Relaxed structures: I-43d Cu15Si4(110) on P63/mcm Zr5Ge3(10-10)

2 cells of Cu15Si4(110) on 3 of Zr5Ge3(10-10), with [001] along [1-213]; the film is strained by +2.9% and +1.0% in the plane and −1.4% along its normal. The learned potential PET-MAD placed the film on the substrate, for up to three pairs of terminations. DFT then relaxed up to 6 Å on each side of the interface, with the rest of the substrate held and the rest of the film rigid, and the same atoms of each slab alone.

The interface (120 Cu, 36 Ge, 32 Si and 60 Zr atoms), relaxed in r2SCAN+rVV10:
248
Lattice="5.5944 8.0616 0 -11.1887 8.0616 0 0 0 40.32" pbc="T T F"
Ge -1.399 3.056 7.118
Ge -4.194 5.006 7.117
Ge 1.401 5.006 7.117
Ge -6.994 11.118 7.118
Ge -1.399 11.118 7.118
Ge -4.194 13.067 7.117
Zr 1.394 2.218 7.151
Zr -6.996 5.842 7.152
Zr -1.402 5.842 7.152
Zr -4.2 10.279 7.151
Zr 1.394 10.279 7.151
Zr -6.996 13.904 7.152
Zr -9.791 7.061 8.841
Zr -4.196 7.061 8.841
Zr 1.398 7.061 8.841
Zr -6.993 9.061 8.84
Zr -1.399 9.061 8.84
Zr 4.196 9.061 8.84
Zr -5.595 4.031 9.445
Zr -2.797 4.029 9.446
Zr 0 4.031 9.445
Zr 2.797 4.029 9.446
Zr -5.595 12.093 9.445
Zr -2.797 12.091 9.446
Ge -6.992 6.497 9.779
Ge -1.397 6.497 9.779
Ge 4.197 6.497 9.779
Ge -9.79 9.625 9.779
Ge -4.195 9.625 9.779
Ge 1.399 9.625 9.779
Ge -1.397 2.457 11.356
Ge -4.194 5.602 11.358
Ge 1.401 5.602 11.358
Ge -6.991 10.519 11.356
Ge -1.397 10.519 11.356
Ge -4.194 13.664 11.358
Zr 0 0 11.739
Zr -8.392 8.062 11.739
Zr -5.594 8.062 11.739
Zr -2.797 8.062 11.739
Zr 0 8.062 11.739
Zr 2.797 8.062 11.739
Zr 1.399 3.007 12.293
Zr -6.993 5.054 12.293
Zr -1.399 5.054 12.293
Zr -4.196 11.069 12.293
Zr 1.399 11.069 12.293
Zr -6.993 13.116 12.293
Zr -1.399 1.984 14.066
Zr -4.196 6.078 14.066
Zr 1.399 6.078 14.066
Ge -6.993 7.157 14.066
Ge -1.399 7.157 14.066
Ge 4.196 7.157 14.066
Ge -9.79 8.966 14.066
Ge -4.196 8.966 14.066
Ge 1.399 8.966 14.066
Zr -6.993 10.045 14.066
Zr -1.399 10.045 14.066
Zr -4.196 14.14 14.066
Zr 1.409 3.069 15.744
Zr -4.211 3.036 15.794
Zr -1.394 5.008 15.8
Zr -4.189 11.088 15.832
Zr -6.969 13.114 15.808
Zr -1.406 13.074 15.781
Zr 0.015 0.044 16.4
Zr -5.576 8.049 16.38
Zr -2.802 8.048 16.388
Zr -8.378 8.077 16.386
Zr -0.006 8.055 16.396
Zr 2.81 8.058 16.396
Ge 1.403 5.629 16.732
Ge -4.148 5.569 16.8
Ge -1.403 10.52 16.775
Ge -6.96 10.557 16.757
Ge -4.21 13.647 16.818
Ge -1.447 2.447 16.852
Ge -6.972 6.477 18.172
Ge -9.75 9.705 18.195
Ge 1.483 9.672 18.2
Ge -1.487 6.452 18.252
Ge 4.269 6.544 18.258
Ge -4.192 9.614 18.271
Zr 0.024 4.085 18.587
Zr 2.843 4.113 18.597
Zr -0.015 12.067 18.689
Zr -2.817 12.069 18.808
Zr -5.59 12.106 19.05
Zr -2.77 3.983 19.091
Zr 1.38 7.101 19.225
Zr -9.673 7.171 19.227
Zr -6.88 9.12 19.185
Zr -1.402 9.055 19.235
Zr -4.307 6.918 19.333
Zr -1.36 1.017 19.574
Cu 1.354 2.462 20.404
Cu -7.147 6.086 20.448
Cu 3.772 5.976 20.528
Cu 0.947 10.008 20.462
Cu -0.85 5.885 20.555
Cu -3.809 9.45 20.614
Cu 1.439 4.883 20.948
Cu -1.303 11.468 21.101
Si -0.627 3.5 21.222
Si -7.72 11.626 21.237
Cu -3.772 13.277 21.161
Si -4.664 4.257 21.304
Si -2.446 7.462 21.258
Cu -8.323 9.004 21.315
Si -5.526 15.123 21.415
Si -6.174 7.943 21.619
Cu -0.092 8.057 21.598
Si 2.263 8.211 21.563
Cu -5.764 10.43 21.575
Cu -2.618 2.461 21.751
Cu -2.504 4.933 22.186
Cu -4.339 6.519 22.241
Si -3.563 11.153 22.183
Cu 0.564 1.134 22.256
Cu -5.878 12.921 22.345
Cu -1.945 9.435 22.37
Cu -8.521 7.059 22.536
Cu -6.515 5.577 22.679
Cu 2.787 6.079 22.692
Cu 0.347 6.067 22.831
Cu 0.74 10.106 22.897
Cu 1.573 3.332 22.983
Cu 3.964 8.487 23.107
Cu -4.466 8.809 23.098
Cu -7.454 10.037 23.204
Cu -2.098 7.111 23.511
Cu -0.668 4.104 23.579
Cu -1.281 11.44 23.586
Cu -3.397 12.943 23.643
Cu -5.116 15.126 23.638
Cu -4.531 4.37 23.782
Cu -6.681 7.816 24.041
Cu 1.6 7.934 23.994
Cu -7.501 12.261 24.04
Cu -5.229 11.045 24.086
Cu -2.567 2.794 24.171
Si -9.146 8.898 24.348
Si -0.725 8.967 24.411
Cu -0.15 1.879 24.53
Cu -2.991 10.072 24.575
Si 1.621 5.274 24.816
Cu -4.557 6.708 24.755
Cu 3.779 6.692 24.848
Si -2.525 5.191 24.916
Si -6.73 5.266 25.031
Si -5.402 13.254 25.004
Cu -0.355 6.636 25.251
Cu -8.748 6.69 25.304
Cu 1.211 9.979 25.476
Cu 1.853 2.988 25.632
Si -4.926 8.933 25.568
Si 3.432 8.927 25.569
Cu -7.095 9.922 25.569
Cu -2.533 7.781 25.815
Cu -1.019 10.977 25.946
Cu -5.355 15.839 25.879
Cu -0.428 4.238 25.991
Cu -3.225 12.3 25.991
Cu -4.609 4.84 26.341
Cu -7.406 12.902 26.341
Cu -6.591 7.144 26.494
Cu 1.801 7.144 26.494
Cu -2.592 3.244 26.654
Cu -5.389 11.306 26.654
Cu -8.824 8.764 26.802
Cu -0.433 8.764 26.802
Cu -0.437 1.832 26.963
Cu -3.234 9.893 26.963
Cu -2.387 5.652 27.301
Cu -5.184 13.713 27.301
Cu 1.597 4.747 27.484
Cu -4.338 7.355 27.495
Cu 4.054 7.355 27.495
Cu -1.2 12.809 27.484
Si -7.726 10.937 27.726
Si 0.665 10.937 27.726
Cu -6.03 9.189 27.809
Cu 2.362 9.189 27.809
Cu -8.523 6.465 27.995
Cu -0.131 6.465 27.995
Si -10.535 7.966 28.245
Si -2.143 7.966 28.245
Si -0.657 3.959 28.3
Si -3.454 12.021 28.3
Cu 1.281 2.396 28.663
Cu -1.517 10.458 28.663
Cu -4.636 5.116 28.832
Cu -7.434 13.177 28.832
Si -6.306 6.891 28.895
Si 2.085 6.891 28.895
Cu -2.859 3.385 29.163
Cu -8.161 8.733 29.151
Cu 0.231 8.733 29.151
Cu -5.656 11.446 29.163
Cu -0.979 1.64 29.414
Cu -3.776 9.701 29.414
Cu -1.958 5.897 29.657
Cu -4.755 13.958 29.657
Cu 1.358 4.593 29.902
Cu -4.049 7.281 29.949
Cu 4.343 7.281 29.949
Cu -1.439 12.655 29.902
Cu -7.871 10.979 30.117
Cu 0.521 10.979 30.117
Cu -6.006 8.837 30.29
Cu 2.385 8.837 30.29
Cu -8.121 6.728 30.516
Cu 0.271 6.728 30.516
Cu -10.207 8.326 30.499
Cu -1.815 8.326 30.499
Cu -0.925 3.865 30.631
Cu -3.722 11.926 30.631
Si -3.641 4.978 31.037
Si -6.438 13.04 31.037
Cu -5.803 6.23 31.42
Cu 2.588 6.23 31.42
Cu 1.067 2.543 31.543
Cu -1.731 10.604 31.543
Si -1.002 1.262 31.814
Cu -3.114 2.714 31.806
Si -3.799 9.324 31.814
Cu -5.911 10.776 31.806
Si -8.001 9.335 31.878
Si 0.391 9.335 31.878
Cu -1.46 5.906 32.173
Cu -4.257 13.967 32.173
Si 0.746 4.883 32.262
Cu -8.214 11.954 32.315
Cu 0.178 11.953 32.315
Si -2.051 12.944 32.262
Cu -3.666 7.021 32.416
Cu 4.725 7.021 32.416
Cu -5.79 8.439 32.663
Cu 2.602 8.439 32.663
Cu -10.027 8.384 32.834
Cu -1.635 8.384 32.834
Cu -7.848 7.179 32.865
Cu 0.543 7.179 32.865
Cu -1.005 3.401 32.957
Cu -3.802 11.463 32.957
Cu -3.19 4.657 33.277
Cu -5.988 12.719 33.277

The strained slab of I-43d Cu15Si4(110) alone (120 Cu and 32 Si atoms), relaxed in r2SCAN+rVV10:
152
Lattice="5.5944 8.0616 0 -11.1887 8.0616 0 0 0 25.92" pbc="T T F"
Cu -6.253 5.682 6.59
Cu 2.14 5.681 6.59
Cu -8.037 9.57 6.928
Cu 0.354 9.571 6.928
Cu -3.828 8.627 6.966
Cu 4.564 8.627 6.966
Cu 1.353 3.382 7.056
Si -2.062 6.998 7.148
Cu -1.445 11.444 7.056
Si -4.859 15.06 7.148
Cu -0.311 5.277 7.26
Cu -3.11 13.337 7.259
Cu -2.91 2.253 7.498
Si -4.798 3.909 7.479
Cu -5.708 10.314 7.499
Si -7.595 11.97 7.479
Si -6.214 7.94 7.579
Si 2.177 7.941 7.579
Cu -4.303 6.409 7.972
Cu 4.089 6.409 7.974
Si -0.731 2.899 8.113
Si -3.529 10.96 8.113
Cu -2.576 4.683 8.152
Cu -5.374 12.744 8.153
Cu -10.217 9.241 8.259
Cu -1.826 9.241 8.259
Cu -8.453 7.504 8.379
Cu -0.062 7.506 8.38
Cu -6.622 5.791 8.884
Cu 1.768 5.792 8.883
Cu -4.536 8.717 9.235
Cu 3.855 8.718 9.235
Cu -7.53 10.08 9.168
Cu 0.863 10.08 9.168
Cu 1.579 3.355 9.486
Cu -2.305 7.071 9.517
Cu -1.217 11.415 9.486
Cu -5.101 15.132 9.517
Cu -0.533 4.822 9.665
Cu -3.33 12.884 9.665
Cu -4.579 4.403 9.853
Cu -7.377 12.465 9.852
Cu -2.429 2.975 10.079
Cu -6.753 7.942 10.139
Cu 1.639 7.942 10.139
Cu -5.227 11.036 10.079
Cu -0.159 2.012 10.508
Si -9.159 8.931 10.456
Si -0.767 8.931 10.456
Cu -2.956 10.074 10.508
Cu -4.634 6.705 10.727
Cu 3.758 6.705 10.727
Si -2.565 5.235 11.002
Si -5.362 13.296 11.002
Si -6.732 5.229 11.103
Si 1.66 5.229 11.102
Cu -8.753 6.683 11.321
Cu -0.361 6.683 11.32
Si -4.929 8.963 11.602
Si 3.463 8.964 11.602
Cu -7.101 10.028 11.561
Cu 1.29 10.028 11.561
Cu -2.568 7.799 11.817
Cu -5.365 15.861 11.817
Cu 1.8 2.915 11.918
Cu -0.998 10.976 11.919
Cu -0.395 4.247 12.015
Cu -3.192 12.309 12.015
Cu -4.576 4.849 12.365
Cu -7.373 12.911 12.365
Cu -6.558 7.153 12.517
Cu 1.833 7.153 12.517
Cu -2.559 3.253 12.678
Cu -5.356 11.315 12.678
Cu -8.791 8.773 12.826
Cu -0.4 8.773 12.826
Cu -0.404 1.841 12.987
Cu -3.201 9.902 12.987
Cu -2.354 5.661 13.325
Cu -5.151 13.723 13.325
Cu 1.629 4.756 13.508
Cu -4.305 7.364 13.519
Cu 4.086 7.364 13.519
Cu -1.168 12.818 13.508
Cu -5.997 9.198 13.833
Cu 2.394 9.198 13.833
Si -7.694 10.946 13.75
Si 0.698 10.946 13.75
Cu -8.49 6.474 14.019
Cu -0.099 6.474 14.019
Si -0.624 3.968 14.323
Si -10.502 7.975 14.269
Si -2.111 7.975 14.269
Si -3.422 12.03 14.323
Cu 1.313 2.405 14.687
Cu -1.484 10.467 14.687
Cu -4.604 5.125 14.856
Si -6.274 6.9 14.919
Si 2.118 6.9 14.919
Cu -7.401 13.186 14.856
Cu -2.826 3.394 15.187
Cu -8.128 8.742 15.175
Cu 0.263 8.742 15.175
Cu -5.623 11.455 15.187
Cu -0.947 1.649 15.438
Cu -3.744 9.711 15.438
Cu -1.925 5.906 15.681
Cu -4.722 13.967 15.681
Cu 1.391 4.602 15.926
Cu -1.406 12.664 15.926
Cu -4.016 7.29 15.973
Cu 4.375 7.29 15.973
Cu -7.838 10.988 16.141
Cu 0.553 10.988 16.141
Cu -5.974 8.846 16.314
Cu 2.418 8.846 16.314
Cu -8.088 6.737 16.54
Cu 0.303 6.738 16.54
Cu -10.174 8.336 16.523
Cu -1.783 8.336 16.523
Cu -0.892 3.874 16.655
Cu -3.69 11.935 16.655
Si -3.608 4.987 17.061
Si -6.405 13.049 17.061
Cu -5.771 6.239 17.444
Cu 2.621 6.239 17.444
Cu 1.099 2.552 17.567
Cu -1.698 10.613 17.567
Si -0.969 1.271 17.838
Cu -3.081 2.723 17.83
Si -3.766 9.333 17.838
Cu -5.879 10.785 17.83
Si -7.968 9.344 17.902
Si 0.424 9.344 17.902
Cu -1.428 5.915 18.197
Cu -4.225 13.977 18.197
Cu -5.384 3.901 18.338
Si 0.778 4.892 18.286
Cu -8.181 11.963 18.338
Si -2.019 12.953 18.286
Cu -3.634 7.03 18.439
Cu 4.758 7.03 18.439
Cu -5.757 8.448 18.687
Cu 2.635 8.448 18.687
Cu -7.816 7.188 18.889
Cu 0.576 7.188 18.889
Cu -9.994 8.393 18.858
Cu -1.602 8.393 18.858
Cu -0.973 3.41 18.981
Cu -3.77 11.472 18.981
Cu -3.158 4.666 19.3
Cu -5.955 12.728 19.3

The interface (120 Cu, 36 Ge, 32 Si and 60 Zr atoms), relaxed in r2SCAN+rVV10:
248
Lattice="5.5944 8.0616 0 -11.1887 8.0616 0 0 0 40.32" pbc="T T F"
Zr 1.394 2.218 7.24
Ge -1.399 3.056 7.208
Ge -4.194 5.006 7.207
Ge 1.401 5.006 7.207
Zr -6.996 5.842 7.242
Zr -1.402 5.842 7.242
Zr -4.2 10.279 7.24
Zr 1.394 10.279 7.24
Ge -6.994 11.118 7.208
Ge -1.399 11.118 7.208
Ge -4.194 13.067 7.207
Zr -6.996 13.904 7.242
Zr -9.791 7.061 8.931
Zr -4.196 7.061 8.931
Zr 1.398 7.061 8.931
Zr -6.993 9.061 8.93
Zr -1.399 9.061 8.93
Zr 4.196 9.061 8.93
Zr -5.595 4.031 9.534
Zr -2.797 4.029 9.536
Zr 0 4.031 9.534
Zr 2.797 4.029 9.536
Zr -5.595 12.093 9.534
Zr -2.797 12.091 9.536
Ge -6.992 6.497 9.869
Ge -1.397 6.497 9.869
Ge 4.197 6.497 9.869
Ge -9.79 9.625 9.869
Ge -4.195 9.625 9.869
Ge 1.399 9.625 9.869
Ge -1.397 2.457 11.446
Ge -4.194 5.602 11.448
Ge 1.401 5.602 11.448
Ge -6.991 10.519 11.446
Ge -1.397 10.519 11.446
Ge -4.194 13.664 11.448
Zr 0 0 11.829
Zr -8.392 8.062 11.829
Zr -5.594 8.062 11.829
Zr -2.797 8.062 11.829
Zr 0 8.062 11.829
Zr 2.797 8.062 11.829
Zr 1.399 3.007 12.383
Zr -6.993 5.054 12.383
Zr -1.399 5.054 12.383
Zr -4.196 11.069 12.383
Zr 1.399 11.069 12.383
Zr -6.993 13.116 12.383
Zr -1.399 1.984 14.156
Zr -4.196 6.078 14.156
Zr 1.399 6.078 14.156
Ge -6.993 7.157 14.156
Ge -1.399 7.157 14.156
Ge 4.196 7.157 14.156
Ge -9.79 8.966 14.156
Ge -4.196 8.966 14.156
Ge 1.399 8.966 14.156
Zr -6.993 10.045 14.156
Zr -1.399 10.045 14.156
Zr -4.196 14.14 14.156
Zr 1.396 3.037 15.884
Zr -7.002 5.044 15.906
Zr -1.406 5.028 15.88
Zr -4.192 11.088 15.888
Zr 1.387 11.089 15.901
Zr -6.977 13.088 15.913
Zr -0.021 8.035 16.483
Zr -8.375 8.057 16.48
Zr -5.574 8.12 16.497
Zr -2.801 8.059 16.505
Zr 2.776 8.063 16.471
Zr -5.603 16.107 16.48
Ge -1.379 2.443 16.82
Ge -4.202 13.654 16.815
Ge -4.269 5.604 16.883
Ge 1.452 5.578 16.881
Ge -7.045 10.535 16.93
Ge -1.366 10.544 16.877
Ge -6.894 6.546 18.326
Ge 1.341 9.597 18.349
Ge -9.718 9.658 18.315
Ge -1.432 6.501 18.391
Ge 4.096 6.469 18.373
Ge -4.168 9.648 18.408
Zr -2.812 3.991 18.674
Zr 0.013 3.994 18.715
Zr -2.781 12.159 18.746
Zr -5.579 12.125 18.778
Zr 0.005 12.085 19.136
Zr -9.803 7.071 19.222
Zr -8.369 12.069 19.195
Zr 4.201 9.042 19.294
Zr 1.235 6.949 19.369
Zr -4.214 7.002 19.434
Zr -1.411 9.144 19.366
Zr -6.869 9.121 19.555
Cu -7.37 6.032 20.526
Cu 0.965 1.824 20.626
Cu 1.78 10.051 20.633
Cu -6.467 13.944 20.624
Cu -1.12 5.735 20.721
Cu -4.167 10.763 20.671
Cu -1.407 3.24 20.903
Cu -3.448 4.785 21.081
Cu 2.961 7.401 21.198
Cu -4.161 13.279 21.216
Cu 0.827 4.221 21.363
Cu -8.676 8.135 21.38
Cu -6.415 11.442 21.43
Cu -2.072 11.814 21.472
Cu -0.495 7.966 21.594
Si -4.807 8.747 21.571
Cu -2.905 7.147 21.84
Cu -2.516 9.417 21.834
Si -0.228 10.416 21.936
Cu -5.541 15.855 21.891
Si -1.819 1.339 22.049
Cu -5.598 4.975 22.177
Cu 3.013 5.02 22.24
Si -8.597 10.646 22.189
Si 1.024 6.394 22.278
Si -7.362 6.752 22.627
Cu 1.551 8.788 22.849
Cu -6.755 9.173 22.77
Cu -3.594 3.111 22.87
Si -5.981 13.604 22.996
Cu 0.273 2.103 23.064
Cu -4.336 11.772 23.114
Cu -1.33 4.037 23.157
Si -3.324 5.477 23.314
Cu -5.127 7.246 23.32
Cu 3.463 7.364 23.479
Cu -8.98 8.59 23.678
Cu 1.09 4.607 23.819
Cu -0.984 6.328 23.814
Cu -0.655 8.801 23.841
Cu -2.344 10.432 23.9
Cu -6.947 11.389 23.924
Cu -1.837 12.783 23.858
Cu -3.806 14.18 23.887
Cu -4.75 9.647 24.21
Cu -1.944 1.732 24.332
Cu -0.015 11.224 24.272
Cu -2.934 7.732 24.356
Cu -5.599 15.702 24.448
Cu 1.242 6.994 24.716
Cu 3.389 5.474 24.914
Cu -7.163 6.92 24.91
Cu -9.236 10.646 24.933
Cu -4.935 5.519 25.014
Si -0.394 3.522 25.282
Cu -2.593 4.533 25.313
Cu -5.47 12.829 25.318
Si -3.408 11.725 25.374
Cu -7.104 9.38 25.488
Cu 1.268 9.416 25.488
Si -5.053 7.903 25.806
Si 3.349 7.875 25.815
Si -0.882 7.905 25.911
Si -9.261 7.966 25.898
Cu -0.129 1.312 26.136
Cu -2.926 9.373 26.136
Cu 1.574 4.623 26.312
Cu -1.223 12.685 26.312
Si -4.641 3.56 26.4
Si -7.438 11.621 26.4
Cu -0.685 5.644 26.648
Cu -3.482 13.706 26.648
Cu -2.288 2.423 26.656
Cu -5.085 10.485 26.656
Cu -2.921 6.946 26.825
Cu -5.719 15.007 26.825
Cu -7.102 7.548 27.175
Cu 1.289 7.548 27.175
Cu -9.084 9.851 27.328
Cu -0.693 9.851 27.328
Cu -5.086 5.951 27.488
Cu 3.306 5.951 27.488
Cu -0.129 3.409 27.637
Cu -2.926 11.471 27.637
Cu -2.93 4.539 27.797
Cu -5.728 12.601 27.797
Cu -4.881 8.359 28.135
Cu 3.511 8.359 28.135
Cu -9.276 7.476 28.302
Cu -0.885 7.476 28.302
Cu -6.837 10.054 28.263
Cu 1.554 10.054 28.263
Si -7.398 5.597 28.513
Si 0.993 5.597 28.513
Cu 2.633 3.84 28.558
Cu -0.165 11.902 28.558
Cu 0.155 1.105 28.823
Cu -2.642 9.167 28.823
Si -1.82 2.609 29.177
Si -3.234 6.622 29.152
Si -4.617 10.671 29.177
Si -6.031 14.684 29.152
Cu -1.198 5.154 29.377
Cu -3.995 13.215 29.377
Cu -7.036 7.832 29.675
Cu 1.356 7.832 29.675
Si -8.814 9.541 29.718
Si -0.422 9.541 29.718
Cu 0.421 3.344 30.037
Cu -5.371 6 30.029
Cu 3.02 6 30.029
Cu -2.376 11.405 30.037
Cu -3.393 4.357 30.201
Cu -6.19 12.418 30.201
Cu -4.353 8.471 30.51
Cu 4.039 8.471 30.51
Cu -9.967 7.436 30.624
Cu -1.576 7.436 30.624
Cu -6.45 10.005 30.667
Cu 1.942 10.005 30.667
Cu -7.692 5.74 30.85
Cu 0.7 5.74 30.85
Cu -8.466 11.551 30.927
Cu -0.074 11.551 30.927
Cu -1.489 2.767 31.731
Cu -4.286 10.829 31.731
Cu 0.822 1.614 31.81
Cu -1.976 9.676 31.81
Cu -3.66 6.329 31.861
Cu -8.154 8.579 31.941
Cu 0.238 8.579 31.941
Cu -6.457 14.391 31.861
Cu -1.519 5.197 32.132
Si -5.998 7.489 32.051
Si 2.394 7.489 32.051
Cu -4.316 13.259 32.132
Si -3.674 3.906 32.519
Si 0.578 3.919 32.48
Si -6.471 11.967 32.519
Si -2.22 11.98 32.48
Cu -5.786 5.224 32.653
Cu 2.605 5.224 32.653
Cu -3.903 8.546 32.898
Cu 4.489 8.546 32.898
Si -10.119 7.522 33.001
Si -1.727 7.522 33.001
Cu -6.17 9.669 33.038
Cu 2.221 9.669 33.038
Cu -7.993 6.402 33.125
Cu 0.398 6.402 33.125
Cu -8.488 10.804 33.172
Cu -0.096 10.803 33.172

The strained slab of I-43d Cu15Si4(110) alone (120 Cu and 32 Si atoms), relaxed in r2SCAN+rVV10:
152
Lattice="5.5944 8.0616 0 -11.1887 8.0616 0 0 0 25.6" pbc="T T F"
Cu -1.484 3.754 6.563
Cu -4.281 11.816 6.563
Cu -3.403 5.633 6.723
Cu -6.201 13.695 6.723
Cu 0.392 2.059 6.922
Cu -2.405 10.12 6.922
Cu -5.334 7.425 6.988
Cu 3.057 7.425 6.988
Cu -8.933 8.442 7.159
Cu -0.542 8.442 7.159
Cu 0.738 4.431 7.338
Cu -2.059 12.492 7.338
Cu -3.665 3.287 7.541
Cu -6.462 11.349 7.541
Cu -1.166 6.064 7.561
Cu -3.963 14.126 7.561
Si -1.839 1.609 7.65
Si -4.636 9.671 7.65
Cu -2.952 7.854 7.804
Cu 5.439 7.854 7.804
Cu -5.392 5.108 8.104
Cu 3 5.108 8.104
Si -7.358 6.692 8.153
Si 1.034 6.692 8.153
Si -8.826 10.711 8.152
Si -0.434 10.711 8.152
Cu -6.852 9.098 8.456
Cu 1.539 9.098 8.456
Cu -1.474 3.856 8.955
Si -3.217 5.571 9.023
Cu -4.271 11.918 8.955
Si -6.014 13.632 9.023
Cu 0.123 1.926 9.327
Cu -5.092 7.476 9.31
Cu 3.299 7.476 9.31
Cu -2.674 9.987 9.327
Cu -9.024 8.438 9.498
Cu -0.633 8.438 9.498
Cu 1.19 4.58 9.703
Cu -1.607 12.642 9.703
Cu -4.333 3.348 9.842
Cu -7.13 11.41 9.842
Cu -2.184 1.8 10.107
Cu -0.924 5.987 10.051
Cu -4.981 9.861 10.107
Cu -3.721 14.048 10.051
Cu -2.877 7.552 10.32
Cu -5.675 15.613 10.32
Cu -7.132 6.943 10.597
Cu 1.26 6.943 10.597
Cu -4.912 5.589 10.836
Cu 3.48 5.589 10.836
Cu -9.259 10.556 10.809
Cu -0.867 10.556 10.809
Si -0.435 3.543 11.133
Si -3.232 11.604 11.133
Cu -2.635 4.581 11.197
Cu -5.433 12.643 11.197
Cu -7.137 9.345 11.349
Cu 1.254 9.345 11.349
Si -9.238 7.923 11.747
Si -0.847 7.923 11.747
Si -5.058 7.955 11.666
Si 3.334 7.955 11.666
Cu -0.125 1.29 11.993
Cu -2.923 9.351 11.993
Cu 1.577 4.601 12.17
Cu -1.22 12.662 12.17
Si -4.638 3.537 12.258
Si -7.435 11.599 12.258
Cu -2.285 2.401 12.514
Cu -0.682 5.622 12.506
Cu -5.082 10.462 12.514
Cu -3.479 13.684 12.506
Cu -2.918 6.923 12.682
Cu -5.715 14.985 12.682
Cu -7.099 7.525 13.033
Cu 1.292 7.525 13.033
Cu -9.081 9.829 13.185
Cu -0.689 9.829 13.185
Cu -5.082 5.929 13.346
Cu 3.309 5.929 13.346
Cu -0.126 3.387 13.494
Cu -2.923 11.448 13.494
Cu -2.927 4.517 13.655
Cu -5.724 12.578 13.655
Cu -4.877 8.337 13.992
Cu 3.514 8.337 13.992
Cu -6.834 10.032 14.12
Cu 1.558 10.032 14.12
Cu -9.273 7.453 14.16
Cu -0.881 7.453 14.16
Cu 2.636 3.818 14.416
Si -7.395 5.575 14.37
Si 0.996 5.575 14.37
Cu -0.161 11.879 14.416
Cu 0.159 1.083 14.68
Cu -2.639 9.144 14.68
Si -1.817 2.587 15.035
Si -3.231 6.6 15.009
Si -4.614 10.649 15.035
Si -6.028 14.662 15.009
Cu -1.195 5.131 15.234
Cu -3.992 13.193 15.234
Cu -7.033 7.81 15.533
Cu 1.359 7.81 15.533
Si -8.81 9.519 15.575
Si -0.419 9.519 15.575
Cu 0.424 3.321 15.894
Cu -5.368 5.977 15.887
Cu 3.024 5.977 15.887
Cu -2.373 11.383 15.894
Cu -3.39 4.335 16.058
Cu -6.187 12.396 16.058
Cu -4.349 8.448 16.368
Cu 4.042 8.448 16.368
Cu -9.964 7.414 16.481
Cu -1.573 7.414 16.481
Cu -6.447 9.983 16.524
Cu 1.945 9.983 16.524
Cu -7.689 5.718 16.707
Cu 0.703 5.718 16.707
Cu -8.463 11.529 16.785
Cu -0.071 11.529 16.785
Cu -1.486 2.745 17.589
Cu -4.283 10.806 17.589
Cu 0.825 1.592 17.667
Cu -3.657 6.307 17.718
Cu -1.972 9.653 17.667
Cu -6.454 14.368 17.718
Cu -8.15 8.556 17.798
Cu 0.241 8.556 17.798
Si -5.994 7.467 17.909
Si 2.397 7.467 17.909
Cu -1.515 5.175 17.989
Cu -4.312 13.236 17.989
Si 0.581 3.897 18.338
Si -2.216 11.958 18.338
Si -3.671 3.883 18.377
Si -6.468 11.945 18.377
Cu -5.783 5.201 18.51
Cu 2.609 5.201 18.51
Cu -3.9 8.523 18.756
Cu 4.492 8.523 18.756
Si -10.115 7.5 18.858
Si -1.724 7.5 18.858
Cu -6.167 9.647 18.896
Cu 2.224 9.647 18.896
Cu -7.99 6.379 18.982
Cu 0.402 6.379 18.982
Cu -8.484 10.781 19.03
Cu -0.093 10.781 19.03
